Relaxed structures from a DFT study of interstitial H near the interface of amorphous SiO2 on amorphous InGaZnO4

They can include metastable forms and reference structures, such as a clean host or a free molecule. Learned potentials proposed many of the starting structures, and made any amorphous part.

A periodic cell (Ga20HIn20O150Si35Zn20, net moment 1 μB), relaxed in r2SCAN:
246
Lattice="11 0 0 0 11 0 0 0 26.3236" pbc="T T T"
Si 9.24 10.011 0.003
O 4.725 10.347 -0.002
O 9.745 0.604 0.089
O 7.597 10.101 0.061
O 6.685 1.935 0.373
O 4.603 3.804 0.522
O 1.526 7.507 0.513
Zn 8.676 2.284 0.625
Zn 0.439 5.797 0.622
Ga 6.214 0.202 0.721
O 2.176 2.509 0.738
O 2.075 10.476 0.79
In 5.4 5.851 0.956
O 9.535 6.075 0.966
O 6.639 7.547 1.128
O 9.887 9.168 1.203
Zn 2.995 3.911 2.002
In 8.627 7.582 1.956
Ga 1.005 8.704 1.965
In 1.976 1.015 2.245
O 9.046 3.201 2.219
O 1.059 4.739 2.199
O 6.102 10.779 2.472
O 4.311 5.402 2.689
Zn 4.701 9.348 2.748
O 2.753 8.454 2.844
Ga 10.706 3.599 2.884
O 6.016 2.849 3.147
O 10.953 7.487 3.065
O 0.782 10.235 3.145
O 0.425 1.97 3.268
O 3.571 10.918 3.319
O 3.14 2.543 3.455
Zn 7.868 2.495 3.567
O 8.171 8.547 3.729
Ga 5.585 4.519 3.791
Zn 3.691 6.984 3.778
O 7.049 5.638 3.919
Zn 0.793 5.915 3.943
Zn 7.431 10.293 3.895
In 5.075 1.211 4.029
Ga 2.297 9.857 4.178
O 8.591 0.816 4.259
O 5.164 8.196 4.285
O 10.383 4.513 4.512
In 10.677 0.608 4.684
In 9.984 8.192 4.816
O 2.433 6.129 4.939
Zn 6.856 7.394 4.931
Ga 2.604 2.225 5.209
O 6.17 10.872 5.285
O 1.803 0.565 5.384
In 8.42 4.939 5.407
O 4.794 4.582 5.455
O 7.316 3.132 5.57
O 2.704 9.005 5.718
O 10.664 9.833 5.793
O 4.304 1.904 5.933
O 8.633 6.956 5.894
Zn 5.045 9.302 5.997
O 0.224 6.986 6.095
O 10.15 1.857 6.33
O 1.895 3.569 6.295
Ga 3.188 4.991 6.297
In 7.963 1.232 6.395
Zn 10.899 3.655 6.363
Ga 1.92 7.531 6.524
Ga 5.651 3.496 6.745
O 6.236 7.924 6.954
O 9.477 4.759 7.306
In 2.02 10.487 7.262
O 3.06 6.403 7.449
Ga 10.025 6.62 7.509
O 8.211 10.472 7.459
O 6.169 1.817 7.63
O 6.628 4.897 7.649
O 4.265 10.142 7.596
Ga 4.536 0.96 7.692
Zn 10.077 9.809 7.663
O 4.035 3.912 7.915
Ga 7.545 8.809 7.897
O 2.768 1.274 8.195
O 1.584 8.613 8.172
O 9.245 8.112 8.316
Zn 10.394 1.656 8.369
Zn 5.665 6.59 8.364
O 8.519 2.207 8.469
Ga 2.421 3.044 8.461
O 0.351 10.994 8.481
Ga 7.986 4.018 8.61
O 0.581 3.249 8.76
O 0.388 6.146 8.773
Ga 6.846 1.456 9.432
In 2.298 6.961 9.406
O 4.365 7.624 9.501
O 6.857 9.084 9.601
O 5.052 0.711 9.704
Ga 10.789 4.674 9.664
In 4.778 9.604 9.756
O 6.648 3.292 9.933
Zn 4.864 4.111 9.854
O 8.955 4.904 9.937
Zn 0.945 9.651 9.988
O 3.152 3.038 10.256
O 6.273 6.076 10.427
O 3.479 5.56 10.59
O 2.855 10.118 10.745
O 7.69 0.688 10.883
In 8.383 9.602 10.897
O 10.324 10.325 10.851
In 3.157 1.126 10.974
O 1.39 8.007 11.088
Ga 7.926 5.845 11.216
O 0.542 4.977 11.329
Ga 4.777 6.731 11.319
O 9.775 2.527 11.411
Zn 2.369 4.266 11.534
O 8.96 7.303 11.658
Ga 10.576 0.901 11.805
In 7.743 2.675 11.815
O 1.276 1.603 11.954
O 4.765 8.499 12.042
In 0.138 6.911 12.341
O 5.71 2.513 12.354
Zn 10.576 3.84 12.609
O 7.607 4.655 12.594
In 2.693 8.936 12.721
O 7.572 9.465 12.818
O 3.603 1.111 13.06
O 4.565 5.725 13.085
O 9.927 0.068 13.394
O 2.18 6.871 13.392
Si 5.109 1.537 13.539
O 2.451 4.171 13.467
Ga 5.756 9.199 13.523
Zn 7.909 0.216 13.647
O 10.22 5.505 13.634
Zn 8.507 7.892 13.551
O 5.93 0.132 13.651
O 10.401 8.398 13.684
O 1.367 10.17 13.756
In 5.951 4.223 13.895
Si 3.108 5.629 13.896
In 1.893 2.028 13.976
O 8.209 2.103 13.995
O 10.851 2.693 14.143
Si 10.828 9.895 14.129
O 6.637 7.761 14.408
O 4.07 9.215 14.504
O 5.101 2.53 14.788
Si 9.453 2.549 14.963
Si 9.744 5.451 15.176
O 8.646 6.649 15.414
O 9.071 4.027 15.526
O 6.344 5.301 15.542
O 3.404 5.661 15.489
Si 6.992 6.731 15.626
O 10.353 10.031 15.691
O 2.099 2.023 15.958
O 0.031 5.675 16.113
Si 4.04 9.693 16.067
O 9.7 1.55 16.208
O 5.361 10.603 16.266
O 2.725 10.516 16.498
O 7.881 10.755 16.473
Si 9.484 0.007 16.636
Si 3.577 5.123 17.009
Si 2.459 1.007 17.122
O 4.38 3.746 17.054
O 6.643 7.403 17.054
O 4.209 8.463 17.091
Si 6.496 0.189 17.229
O 6.308 1.79 17.381
O 2.079 4.947 17.633
Si 0.566 5.515 17.614
Si 4.953 2.527 17.914
Si 5.245 7.502 17.87
O 3.78 1.416 17.992
O 4.434 6.116 17.972
O 1.259 0.949 18.208
O 0.553 7.011 18.247
O 9.917 10.762 18.167
O 10.567 4.567 18.481
O 6.435 10.543 18.717
Si 10.905 0.722 19.023
O 10.053 2.079 19.266
O 5.709 8.083 19.325
O 5.342 3.09 19.395
O 2.584 8.129 19.581
Si 10.319 3.588 19.741
Si 1.142 7.395 19.685
Si 5.845 9.612 19.887
O 4.325 9.975 20.34
O 0.256 0.051 20.446
O 3.094 3.984 20.424
O 1.339 6.038 20.53
O 0.147 8.406 20.466
Si 4.68 3.841 20.64
O 0.627 3.526 20.677
O 9.097 4.118 20.695
O 5.218 5.359 20.843
Si 3.309 8.834 20.854
Si 1.754 4.583 21.066
O 6.717 9.788 21.233
Si 0.588 9.734 21.297
O 4.011 7.658 21.74
O 2.153 9.589 21.698
O 4.955 3.003 21.996
Si 4.971 6.397 22.055
Si 8.812 3.953 22.277
O 6.445 6.937 22.396
O 7.538 3.007 22.529
O 1.882 4.745 22.664
O 10.791 9.817 22.684
O 8.871 8.007 22.77
Si 6.715 10.357 22.766
O 6.054 0.83 22.884
Si 6.09 2.431 22.98
O 10.149 3.412 23.018
O 8.511 5.391 23.032
O 8.298 10.574 23.119
Si 7.816 6.869 23.195
O 4.335 5.555 23.318
Si 9.401 9.43 23.351
O 6.03 9.342 23.794
Si 2.874 5.075 23.879
O 5.744 2.922 24.49
Si 10.537 3.455 24.594
O 2.327 6.364 24.71
O 2.874 3.697 24.756
O 7.556 6.96 24.802
O 0.643 2.298 24.928
O 9.694 9.332 24.944
O 2.933 0.934 25.083
O 2.796 9.101 25.061
O 10.899 4.93 25.177
O 9.099 3.182 25.33
Si 2.214 2.373 25.449
In 8.684 5.322 25.615
In 6.12 8.476 25.615
Si 2.724 7.59 25.698
H 10.477 0.895 25.837
Si 3.118 10.495 25.872
Si 5.906 3.267 26.06
O 4.277 7.297 26.172
O 6.868 4.578 26.306

A periodic cell (Ga20HIn20O150Si35Zn20, charge -1), relaxed in r2SCAN:
246
Lattice="11 0 0 0 11 0 0 0 26.3236" pbc="T T T"
O 4.662 10.213 0.03
H 7.364 0.926 0.084
Si 9.683 9.89 0.099
O 8.109 9.457 0.242
O 4.075 4.359 0.293
O 6.56 4.34 0.371
Zn 8.788 1.818 0.57
O 4.982 2.021 0.553
O 1.955 2.34 0.624
Zn 0.351 5.808 0.615
O 1.707 7.278 0.567
O 10.064 0.385 0.668
Ga 5.909 0.503 0.693
O 2.022 10.22 0.759
In 5.25 5.972 1.031
O 10.431 8.825 1.059
O 9.444 6.057 1.169
O 6.453 7.629 1.287
In 0.985 0.771 1.661
In 8.539 7.803 1.7
Zn 2.862 3.717 1.878
Ga 1.154 8.573 1.922
O 9.057 3.165 1.968
O 1.026 4.684 2.152
O 6.151 10.841 2.371
Zn 4.742 9.442 2.688
Ga 10.64 3.616 2.808
O 4.329 5.526 2.8
O 2.87 8.527 2.826
O 6.092 2.924 3.138
O 0.731 10.221 3.147
O 0.429 2.012 3.226
O 0.219 7.432 3.152
O 3.659 10.985 3.331
Zn 7.92 2.564 3.434
O 3.334 2.852 3.55
O 8.294 8.653 3.575
Zn 7.501 10.394 3.742
Ga 5.541 4.553 3.803
Zn 3.743 7.094 3.846
In 5.065 1.317 3.946
O 7.048 5.641 3.926
Zn 0.924 5.809 3.889
Ga 2.338 10.017 4.085
O 8.655 0.924 4.16
O 5.249 8.312 4.292
O 10.357 4.494 4.463
In 10.711 0.654 4.691
In 10.078 8.185 4.7
Zn 6.941 7.461 4.77
O 2.476 6.171 4.978
Ga 2.633 2.292 5.122
O 6.301 10.998 5.214
O 1.799 0.653 5.372
In 8.419 5.001 5.392
O 4.855 4.659 5.513
O 7.349 3.183 5.592
O 2.602 9.083 5.645
O 10.523 9.876 5.744
O 8.65 7.038 5.789
O 4.319 1.93 5.926
Zn 5.194 9.417 5.938
O 0.241 7.041 6.125
In 7.947 1.239 6.301
O 10.14 1.902 6.312
O 1.913 3.593 6.308
Zn 10.908 3.693 6.32
Ga 3.225 5.01 6.313
Ga 1.959 7.562 6.473
Ga 5.708 3.531 6.736
O 6.27 7.982 6.957
In 2.058 10.522 7.21
O 9.503 4.828 7.282
O 3.086 6.443 7.449
Ga 10.07 6.673 7.513
O 4.322 10.185 7.516
O 8.188 10.569 7.542
Ga 4.564 1.011 7.641
O 6.204 1.855 7.616
Zn 10.071 9.866 7.619
O 6.654 4.941 7.678
O 4.057 3.929 7.92
Ga 7.571 8.858 7.883
O 2.808 1.274 8.23
O 1.654 8.661 8.178
Zn 10.412 1.684 8.324
Zn 5.701 6.639 8.335
O 9.267 8.158 8.299
O 0.377 0.025 8.418
Ga 2.441 3.054 8.433
O 8.558 2.251 8.475
Ga 8.019 4.048 8.598
O 0.607 3.268 8.761
O 0.405 6.189 8.805
Ga 6.919 1.457 9.393
In 2.337 6.992 9.389
O 4.409 7.65 9.502
O 6.886 9.078 9.6
O 5.115 0.719 9.676
Ga 10.824 4.692 9.664
In 4.812 9.632 9.684
Zn 4.898 4.128 9.828
O 6.679 3.299 9.921
O 8.989 4.918 9.935
Zn 1.002 9.663 9.935
O 3.185 3.061 10.245
O 6.306 6.092 10.432
O 3.512 5.59 10.582
O 2.911 10.13 10.725
O 10.372 10.331 10.793
O 7.748 0.697 10.878
In 3.219 1.14 10.932
In 8.438 9.588 10.854
O 1.439 8.026 11.094
Ga 7.96 5.867 11.207
O 0.58 4.982 11.333
Ga 4.812 6.75 11.316
O 9.821 2.547 11.397
Zn 2.417 4.287 11.523
O 9.008 7.317 11.637
Ga 10.617 0.909 11.747
In 7.782 2.712 11.769
O 1.322 1.588 11.919
O 4.789 8.491 12.081
O 5.763 2.523 12.345
In 0.19 6.911 12.333
Zn 10.613 3.846 12.614
O 7.649 4.676 12.587
In 2.737 8.95 12.719
O 7.594 9.456 12.763
O 3.659 1.127 13.029
O 4.607 5.726 13.086
O 9.97 0.066 13.33
O 2.223 6.879 13.404
Zn 7.944 0.238 13.485
Si 5.161 1.548 13.527
O 2.484 4.182 13.455
Zn 8.548 7.911 13.535
Ga 5.797 9.207 13.538
O 5.973 0.136 13.647
O 10.236 5.516 13.625
O 10.439 8.401 13.655
O 1.403 10.174 13.764
In 1.932 2.025 13.93
O 8.249 2.094 13.943
In 6.006 4.237 13.898
Si 3.152 5.632 13.899
O 10.889 2.682 14.142
Si 10.853 9.903 14.097
O 6.737 7.817 14.458
O 4.129 9.236 14.544
O 5.171 2.538 14.781
Si 9.475 2.527 14.935
Si 9.778 5.427 15.173
O 9.075 4.006 15.487
O 6.386 5.344 15.531
O 3.457 5.655 15.493
O 8.713 6.639 15.471
O 10.325 10.024 15.64
Si 7.059 6.758 15.664
O 2.264 2.074 15.887
O 0.098 5.564 16.082
Si 4.103 9.729 16.105
O 9.694 1.527 16.183
O 5.414 10.65 16.315
O 2.784 10.559 16.52
O 7.915 10.717 16.643
Si 9.513 10.988 16.647
Si 3.65 5.121 17.015
Si 2.547 1.078 17.088
O 4.517 3.782 17.067
O 6.687 7.409 17.098
O 4.271 8.512 17.145
Si 6.523 0.198 17.335
O 6.381 1.807 17.469
O 2.154 4.86 17.615
Si 0.636 5.421 17.584
Si 5.291 7.529 17.923
O 3.837 1.471 18.007
Si 5.027 2.567 17.97
O 4.461 6.147 17.986
O 1.298 1.108 18.108
O 10.071 10.727 18.132
O 0.656 6.935 18.168
O 10.625 4.498 18.463
O 6.367 10.578 18.831
Si 0.015 0.734 18.976
O 10.079 2.022 19.271
O 5.755 8.097 19.386
O 5.367 3.135 19.457
Si 1.156 7.34 19.633
O 2.64 7.997 19.631
Si 10.352 3.534 19.74
Si 5.825 9.618 20.006
O 0.501 0.044 20.343
O 0.139 8.418 20.269
O 3.151 4.162 20.431
O 1.204 6.011 20.544
O 4.287 9.89 20.462
O 0.684 3.463 20.647
Si 4.712 3.883 20.712
O 9.112 4.049 20.661
Si 3.297 8.708 20.941
O 5.384 5.34 20.995
Si 1.74 4.588 21.067
Si 0.58 9.683 21.187
O 6.685 9.851 21.359
O 2.08 9.403 21.749
O 4.019 7.557 21.833
O 4.857 2.963 22.038
Si 8.75 4.001 22.242
Si 5.014 6.34 22.22
O 10.597 9.805 22.417
O 7.418 3.134 22.524
O 1.828 4.703 22.66
O 6.393 6.967 22.741
O 8.543 5.487 22.846
Si 6.714 10.428 22.902
O 6.056 0.906 23.037
O 10.023 3.405 23.041
Si 6.02 2.514 23.069
O 8.793 8.06 23.227
O 8.285 10.64 23.278
O 4.303 5.408 23.366
Si 7.825 6.79 23.459
Si 9.437 9.529 23.456
Si 2.841 4.905 23.887
O 6.031 9.43 23.944
O 5.694 3.078 24.561
Si 10.368 3.34 24.622
O 2.825 3.428 24.601
O 2.285 6.172 24.733
O 0.519 2.207 24.788
O 10.147 9.707 24.893
O 2.764 0.721 25.034
O 2.729 8.944 24.995
O 7.55 6.623 25.058
Si 2.061 2.183 25.327
O 8.932 2.959 25.353
O 10.671 4.764 25.355
Si 2.765 7.433 25.641
In 6.201 8.519 25.722
Si 3.065 10.315 25.835
O 4.353 7.278 25.986
Si 5.314 3.393 26.123
In 8.476 4.931 26.111

A periodic cell (Ga20HIn20O150Si35Zn20, charge -1), relaxed in r2SCAN:
246
Lattice="11 0 0 0 11 0 0 0 26.3236" pbc="T T T"
Si 9.301 10.124 0.129
O 4.76 10.307 0.057
O 7.614 9.998 0.179
O 6.682 1.921 0.422
O 9.73 0.58 0.52
O 4.662 3.834 0.547
O 1.554 7.49 0.503
Zn 0.511 5.723 0.591
Ga 6.284 0.201 0.745
Zn 9.131 2.331 0.747
O 2.307 2.465 0.701
O 2.103 10.444 0.792
H 10.848 3.14 1.023
In 5.452 5.826 0.955
O 9.599 6.018 0.997
O 6.696 7.487 1.156
O 9.997 9.046 1.156
In 8.684 7.559 1.92
Ga 0.912 8.72 1.888
Zn 3.038 3.906 1.962
In 1.87 1.028 2.18
O 1.234 4.835 2.22
O 8.876 3.327 2.398
O 6.039 10.779 2.5
Ga 10.724 3.575 2.629
O 4.34 5.434 2.694
Zn 4.598 9.382 2.691
O 2.696 8.457 2.833
O 10.944 7.49 3.081
O 0.716 10.252 3.123
O 5.946 2.826 3.202
O 3.479 10.928 3.309
O 0.498 2.052 3.412
O 3.148 2.547 3.433
Zn 7.782 2.407 3.559
Zn 3.661 6.992 3.738
O 8.16 8.533 3.69
Ga 5.554 4.507 3.796
O 7.008 5.635 3.9
Zn 0.833 5.9 3.865
Zn 7.356 10.251 3.887
In 4.984 1.194 4.018
Ga 2.223 9.848 4.148
O 5.137 8.222 4.248
O 8.53 0.762 4.29
O 10.438 4.524 4.412
In 10.628 0.61 4.647
In 9.963 8.177 4.796
Zn 6.829 7.38 4.88
O 2.427 6.16 4.962
Ga 2.506 2.221 5.132
In 8.488 4.901 5.219
O 6.119 10.882 5.295
O 1.745 0.55 5.401
O 4.771 4.596 5.464
O 7.296 3.166 5.612
O 2.653 9.013 5.702
O 8.61 6.907 5.834
O 10.578 9.841 5.771
O 4.21 1.891 5.92
Zn 5.003 9.301 5.956
O 0.197 7.011 6.106
Zn 10.871 3.651 6.209
O 10.11 1.863 6.305
O 1.861 3.557 6.289
Ga 3.157 4.977 6.291
In 7.92 1.23 6.378
Ga 1.909 7.514 6.495
Ga 5.648 3.521 6.734
O 6.205 7.928 6.924
O 9.441 4.737 7.242
In 1.984 10.486 7.246
O 3.039 6.393 7.453
Ga 9.976 6.59 7.464
O 8.155 10.491 7.495
Ga 4.491 0.967 7.627
O 6.12 1.828 7.61
Zn 10.029 9.81 7.638
O 4.24 10.141 7.572
O 6.554 4.91 7.707
O 3.995 3.901 7.902
Ga 7.505 8.809 7.876
O 2.744 1.248 8.243
O 1.577 8.618 8.177
Zn 10.376 1.675 8.313
Zn 5.618 6.596 8.333
O 9.201 8.096 8.264
O 8.487 2.206 8.445
Ga 2.393 3.03 8.443
Ga 7.98 4.026 8.547
O 0.304 10.989 8.458
O 0.569 3.225 8.792
O 0.347 6.146 8.755
Ga 6.821 1.458 9.401
In 2.268 6.956 9.389
O 4.348 7.625 9.489
Ga 10.774 4.668 9.645
O 6.831 9.057 9.592
O 5.043 0.699 9.694
In 4.751 9.607 9.712
Zn 4.858 4.115 9.814
O 6.637 3.285 9.921
O 8.936 4.892 9.903
Zn 0.927 9.641 9.957
O 3.149 3.045 10.247
O 6.254 6.071 10.434
O 3.455 5.571 10.579
O 2.838 10.111 10.733
O 10.312 10.307 10.845
O 7.679 0.687 10.852
In 3.15 1.122 10.931
In 8.36 9.615 10.863
O 1.375 8.001 11.081
Ga 7.914 5.833 11.19
O 0.525 4.973 11.316
Ga 4.76 6.731 11.306
O 9.77 2.517 11.407
Zn 2.357 4.265 11.517
O 8.957 7.284 11.642
Ga 10.572 0.889 11.787
In 7.737 2.674 11.776
O 1.272 1.584 11.938
O 4.748 8.492 12.039
O 5.718 2.51 12.349
In 0.129 6.902 12.33
Zn 10.567 3.834 12.601
O 7.62 4.646 12.58
In 2.685 8.934 12.703
O 7.563 9.466 12.789
O 3.603 1.108 13.028
O 4.561 5.714 13.072
O 9.923 0.061 13.382
O 2.179 6.867 13.385
Si 5.103 1.533 13.523
O 2.441 4.168 13.452
Zn 8.498 7.89 13.519
Ga 5.749 9.196 13.507
O 5.927 0.13 13.643
Zn 7.905 0.218 13.619
O 10.237 5.497 13.639
O 10.39 8.392 13.674
O 1.361 10.158 13.751
In 5.955 4.215 13.875
Si 3.106 5.622 13.885
In 1.897 2.021 13.956
O 8.21 2.099 13.985
O 10.853 2.683 14.133
Si 10.821 9.888 14.12
O 6.645 7.76 14.389
O 4.074 9.219 14.5
O 5.085 2.529 14.771
Si 9.455 2.541 14.953
Si 9.752 5.447 15.178
O 8.65 6.642 15.404
O 9.077 4.02 15.518
O 6.347 5.3 15.519
O 3.409 5.651 15.478
Si 6.997 6.729 15.607
O 10.349 10.027 15.683
O 2.114 2.023 15.938
O 0.028 5.674 16.13
Si 4.051 9.698 16.064
O 9.705 1.546 16.2
O 5.373 10.604 16.267
O 2.738 10.523 16.492
O 7.889 10.753 16.492
Si 9.493 0.005 16.639
Si 3.589 5.125 17.003
O 6.648 7.405 17.032
Si 2.472 1.016 17.112
O 4.397 3.751 17.055
O 4.216 8.467 17.087
Si 6.502 0.192 17.238
O 6.315 1.794 17.378
O 2.093 4.956 17.627
Si 0.573 5.504 17.628
Si 4.965 2.535 17.923
Si 5.258 7.509 17.863
O 3.789 1.426 17.986
O 4.45 6.121 17.959
O 1.268 0.961 18.191
O 9.941 10.759 18.165
O 0.543 6.993 18.277
O 10.601 4.528 18.486
O 6.434 10.556 18.727
Si 10.932 0.71 19.031
O 10.079 2.061 19.296
O 5.734 8.089 19.31
O 5.359 3.092 19.401
O 2.584 8.089 19.598
Si 1.132 7.375 19.718
Si 10.361 3.57 19.767
Si 5.844 9.615 19.894
O 4.31 9.958 20.31
O 0.31 0.025 20.435
O 3.145 4.045 20.422
O 0.147 8.397 20.494
O 1.312 6.021 20.567
O 0.687 3.5 20.679
Si 4.725 3.859 20.658
O 9.142 4.123 20.7
O 5.308 5.363 20.853
Si 3.322 8.807 20.857
Si 1.79 4.58 21.093
O 6.691 9.789 21.248
Si 0.606 9.721 21.326
O 4.066 7.648 21.726
O 2.172 9.55 21.715
O 4.975 3.013 22.011
Si 5.047 6.405 22.065
Si 8.843 3.972 22.287
O 6.504 6.975 22.419
O 7.55 3.041 22.515
O 1.951 4.734 22.683
O 10.823 9.844 22.709
Si 6.744 10.378 22.779
O 6.069 0.847 22.883
O 8.916 8.059 22.87
Si 6.119 2.448 23.003
O 10.177 3.417 23.006
O 8.558 5.424 23.013
O 8.33 10.626 23.055
Si 7.871 6.894 23.239
O 4.407 5.558 23.316
Si 9.432 9.511 23.417
O 6.105 9.367 23.841
Si 2.961 5.047 23.895
O 5.797 2.934 24.512
Si 10.58 3.434 24.589
O 3.009 3.664 24.746
O 2.416 6.323 24.745
O 0.764 2.356 24.826
O 7.593 6.933 24.842
O 9.694 9.513 24.997
O 2.994 0.888 25.063
O 10.919 4.941 25.143
O 2.854 9.072 25.067
O 9.129 3.16 25.309
Si 2.286 2.345 25.409
In 8.736 5.268 25.644
Si 2.776 7.571 25.724
In 6.2 8.482 25.665
Si 3.162 10.469 25.884
Si 5.97 3.24 26.1
O 4.33 7.303 26.221
O 6.911 4.574 26.32

A periodic cell (Ga20HIn20O150Si35Zn20, charge -1), relaxed in r2SCAN:
246
Lattice="11 0 0 0 11 0 0 0 26.3236" pbc="T T T"
O 7.01 4.518 0.117
O 7.56 9.931 0.172
O 4.68 10.238 0.158
O 6.623 1.873 0.422
O 4.706 3.896 0.514
Zn 0.517 5.773 0.601
O 1.631 7.443 0.555
Ga 6.24 0.16 0.722
Zn 9.454 2.067 0.69
O 2.507 2.449 0.702
O 1.985 10.322 0.75
In 5.541 5.815 1.011
O 9.631 6.085 1.003
O 6.797 7.448 1.13
O 10.004 9.195 1.143
H 0.091 1.749 1.381
In 8.753 7.652 1.922
Ga 0.979 8.818 1.856
In 1.616 1.026 2.022
Zn 3.111 3.899 1.951
O 1.127 4.732 2.208
O 9.228 3.14 2.268
O 6.016 10.845 2.505
Zn 4.514 9.544 2.643
O 4.337 5.514 2.692
O 2.703 8.596 2.853
Ga 10.825 3.616 2.995
O 10.96 7.578 3.054
O 3.367 0.169 3.207
O 6.076 2.92 3.163
O 0.673 10.343 3.167
Zn 7.885 2.491 3.427
O 3.406 2.904 3.594
Zn 3.679 7.1 3.73
O 8.181 8.62 3.685
O 0.787 2.235 3.798
Ga 5.49 4.533 3.824
O 6.983 5.665 3.931
Zn 0.813 5.998 3.861
Zn 7.355 10.345 3.872
In 4.971 1.342 3.983
O 8.59 0.849 4.242
O 5.143 8.345 4.197
Ga 2.231 10.022 4.178
O 10.368 4.636 4.531
In 10.661 0.665 4.747
Zn 6.814 7.456 4.821
In 9.967 8.246 4.804
O 2.424 6.211 4.909
Ga 2.434 2.315 5.05
O 6.114 0.003 5.262
In 8.371 4.986 5.381
O 1.813 0.571 5.458
O 4.804 4.724 5.52
O 7.263 3.2 5.633
O 2.679 9.062 5.676
O 10.635 9.872 5.812
O 4.196 1.978 5.935
O 8.597 7.012 5.859
Zn 5.008 9.376 5.928
O 0.2 7.055 6.1
O 10.086 1.923 6.35
O 1.858 3.615 6.336
Zn 10.861 3.721 6.344
Ga 3.142 5.026 6.259
In 7.884 1.283 6.36
Ga 1.914 7.581 6.473
Ga 5.606 3.547 6.755
O 6.185 7.973 6.89
O 9.425 4.814 7.3
In 1.996 10.517 7.283
O 3.017 6.434 7.425
O 8.162 10.502 7.397
Ga 9.995 6.663 7.489
Ga 4.47 1.018 7.588
O 6.107 1.852 7.643
O 4.252 10.188 7.563
O 6.576 4.947 7.699
Zn 10.026 9.861 7.664
Ga 7.503 8.836 7.835
O 4.004 3.95 7.931
O 1.575 8.648 8.172
O 2.746 1.282 8.28
Zn 5.609 6.624 8.299
O 9.2 8.151 8.296
Zn 10.343 1.698 8.364
Ga 2.384 3.072 8.419
O 0.304 0.03 8.487
O 8.464 2.232 8.473
Ga 7.946 4.044 8.606
O 0.545 3.273 8.767
O 0.343 6.186 8.776
Ga 6.784 1.478 9.433
In 2.274 6.983 9.379
O 4.353 7.643 9.468
O 6.829 9.105 9.55
O 5.027 0.715 9.737
Ga 10.759 4.702 9.655
In 4.748 9.631 9.699
Zn 4.829 4.135 9.831
O 6.611 3.312 9.947
O 8.927 4.897 9.947
Zn 0.919 9.656 9.976
O 3.116 3.075 10.247
O 6.255 6.096 10.447
O 3.441 5.601 10.586
O 2.825 10.119 10.721
O 10.296 10.309 10.849
O 7.675 0.699 10.863
In 3.129 1.14 10.908
In 8.347 9.611 10.852
O 1.369 8.007 11.085
Ga 7.901 5.845 11.223
O 0.515 4.982 11.325
Ga 4.757 6.745 11.305
O 9.766 2.52 11.415
Zn 2.348 4.286 11.526
O 8.953 7.294 11.652
Ga 10.56 0.889 11.795
In 7.738 2.687 11.795
O 1.259 1.584 11.942
O 4.74 8.5 12.033
In 0.125 6.903 12.34
O 5.718 2.51 12.361
Zn 10.579 3.828 12.612
O 7.602 4.654 12.604
In 2.678 8.939 12.694
O 7.546 9.463 12.777
O 3.591 1.103 13.014
O 4.545 5.715 13.077
O 9.911 0.055 13.386
O 2.166 6.869 13.395
Si 5.086 1.527 13.521
O 2.424 4.167 13.46
Zn 8.495 7.902 13.527
Ga 5.741 9.193 13.507
Zn 7.89 0.216 13.599
O 10.231 5.491 13.647
O 5.912 0.125 13.652
O 10.386 8.389 13.681
O 1.355 10.162 13.745
In 5.928 4.211 13.883
Si 3.092 5.622 13.891
In 1.892 2.006 13.964
O 8.2 2.089 13.991
O 10.845 2.67 14.144
Si 10.818 9.887 14.12
O 6.65 7.763 14.398
O 4.065 9.198 14.492
O 5.044 2.523 14.77
Si 9.444 2.526 14.962
Si 9.742 5.43 15.185
O 8.647 6.63 15.419
O 9.062 4.006 15.523
O 6.333 5.299 15.522
O 3.4 5.637 15.484
Si 6.995 6.723 15.613
O 10.356 10.022 15.683
O 2.058 1.978 15.957
O 0.021 5.635 16.14
Si 4.041 9.664 16.058
O 9.684 1.53 16.212
O 5.37 10.557 16.269
O 2.729 10.488 16.484
O 7.885 10.716 16.494
Si 9.486 10.984 16.641
Si 3.588 5.101 17.005
O 6.641 7.394 17.04
Si 2.454 0.971 17.12
O 4.398 3.728 17.054
O 4.196 8.428 17.076
Si 6.496 0.158 17.233
O 6.309 1.762 17.347
O 2.095 4.915 17.632
Si 0.57 5.449 17.634
Si 4.962 2.499 17.904
Si 5.246 7.487 17.863
O 3.783 1.394 17.968
O 4.445 6.095 17.964
O 1.282 0.875 18.235
O 9.931 10.711 18.162
O 0.524 6.929 18.299
O 10.611 4.456 18.489
O 6.421 10.544 18.733
Si 10.928 0.63 19.052
O 10.095 1.992 19.314
O 5.709 8.079 19.31
O 5.37 3.03 19.387
O 2.56 8.082 19.579
Si 1.143 7.307 19.728
Si 10.38 3.501 19.773
Si 5.815 9.606 19.893
O 4.277 9.95 20.297
O 3.16 3.885 20.498
O 1.409 5.945 20.543
O 0.147 8.285 20.543
O 0.256 10.921 20.459
O 0.698 3.443 20.696
Si 4.756 3.784 20.659
O 9.17 4.043 20.719
O 5.262 5.322 20.786
Si 3.301 8.788 20.843
Si 1.817 4.5 21.117
O 6.641 9.782 21.26
Si 0.581 9.628 21.358
O 4.054 7.62 21.691
O 2.155 9.505 21.73
O 5.108 2.976 22.009
Si 5.024 6.364 22.001
Si 8.895 3.861 22.305
O 6.491 6.906 22.343
O 7.678 2.84 22.533
O 1.941 4.697 22.71
O 8.893 7.889 22.718
O 10.796 9.715 22.749
Si 6.709 10.305 22.813
O 6.077 0.787 22.999
Si 6.205 2.39 23.038
O 8.504 5.285 23.013
O 10.247 3.395 23.054
O 8.307 10.46 23.089
Si 7.84 6.764 23.176
O 4.412 5.52 23.261
Si 9.383 9.299 23.37
O 6.025 9.287 23.84
Si 3.005 4.983 23.886
O 5.915 2.992 24.512
Si 10.665 3.475 24.626
O 3.128 3.567 24.674
O 2.485 6.218 24.806
O 7.555 6.834 24.777
O 0.839 2.403 24.921
O 9.528 9.066 24.957
O 2.972 0.799 25.082
O 10.985 4.995 25.149
O 2.869 8.982 25.06
Si 2.385 2.312 25.416
O 9.275 3.201 25.441
In 6.223 8.393 25.645
In 8.763 5.274 25.684
Si 2.834 7.493 25.749
Si 3.118 10.376 25.894
O 9.629 0.499 26.071
Si 6.023 3.241 26.121
O 4.39 7.262 26.24
Si 9.237 10.004 26.258
